Relaxed structures from a DFT study of iPrOH adsorbed on Si0.5Ge0.5(100)-(2×1), with one H on each dimer atom

They can include metastable forms and reference structures, such as a clean host or a free molecule. Learned potentials proposed many of the starting structures, and made any amorphous part.

A slab (C3Ge28H32OSi28), relaxed in r2SCAN+rVV10 with the first 32 atoms held:
92
Lattice="11.0667 0 0 0 11.0667 0 0 0 32" pbc="T T F"
H 3.598 0.842 5.015
H 9.121 0.841 5.006
H 4.704 1.916 5.021
H 10.257 1.954 5.036
H 0.807 3.582 5.037
H 6.372 3.599 5.017
H 1.93 4.685 5.029
H 7.483 4.721 5.046
H 9.133 6.326 5.044
H 3.584 6.371 5
H 4.724 7.489 5.036
H 10.237 7.505 5.044
H 0.831 9.102 5.049
H 6.342 9.119 5.042
H 1.928 10.234 5.017
H 7.467 10.225 5.018
Ge 2.767 0 5.959
Ge 8.3 0 5.959
Si 0 2.767 5.959
Ge 5.533 2.767 5.959
Ge 2.767 5.533 5.959
Si 8.3 5.533 5.959
Si 0 8.3 5.959
Si 5.533 8.3 5.959
Si 1.383 1.383 7.343
Ge 6.917 1.383 7.343
Si 4.15 4.15 7.343
Ge 9.683 4.15 7.343
Si 1.383 6.917 7.343
Si 6.917 6.917 7.343
Ge 4.15 9.683 7.343
Ge 9.683 9.683 7.343
Si 2.725 2.806 8.674
Si 0.05 5.513 8.703
Ge 5.535 5.532 8.72
Ge 2.753 8.278 8.741
Si 8.259 8.304 8.688
Si 5.551 11.047 8.714
Ge 11.063 0.046 8.761
Ge 8.333 2.739 8.787
Ge 4.12 1.385 9.984
Ge 9.666 6.901 9.986
Si 1.366 4.125 10.134
Si 6.932 4.159 10.059
Si 1.393 9.701 10.055
Si 9.713 1.395 10.233
Ge 4.164 6.92 10.218
Ge 6.913 9.672 10.171
Si 2.769 11.057 11.35
Ge 5.541 2.768 11.368
Si 8.281 5.54 11.351
Ge 11.047 8.329 11.366
Si 0.034 2.762 11.58
Ge 2.73 5.49 11.608
Si 5.541 8.31 11.633
Ge 8.341 11.062 11.652
Si 1.459 1.284 12.818
Ge 9.626 4.232 12.85
Si 6.987 6.837 12.832
Si 4.085 9.777 12.828
Ge 4.227 4.077 12.94
Ge 1.29 6.985 12.917
Si 9.787 9.615 12.929
Ge 6.832 1.442 12.954
Si 4.984 0.46 14.109
Ge 3.253 2.184 14.139
Si 6.064 5.082 14.105
Si 10.534 6.04 14.125
Ge 8.807 7.765 14.105
Ge 2.277 8.87 14.111
Si 0.527 10.585 14.075
Ge 7.773 3.332 14.171
H 7.807 10.382 15.327
H 5.312 0.033 15.502
H 5.714 5.506 15.494
H 10.864 5.652 15.528
H 8.37 8.112 15.542
H 0.235 10.991 15.477
H 2.825 2.522 15.576
H 8.179 3.029 15.617
H 2.682 8.526 15.555
O 8.298 0.074 15.664
H 10.138 1.386 16.899
H 9.551 10.02 16.87
C 8.771 10.789 16.974
H 7.198 9.352 17.361
C 9.379 0.974 17.565
H 8.607 1.732 17.715
C 7.638 10.24 17.821
H 6.855 10.993 17.934
H 9.843 0.754 18.528
H 7.998 9.959 18.813
